Relaxed crystal structures

HfBe2 (P6/mmm), relaxed in PBEsol:
{"group": "P6/mmm", "cell": {"a": 3.76, "c": 3.143}, "sites": [["Hf", "1a", 0, 0, 0], ["Be", "2d", "1/3", "2/3", 0.5]]}
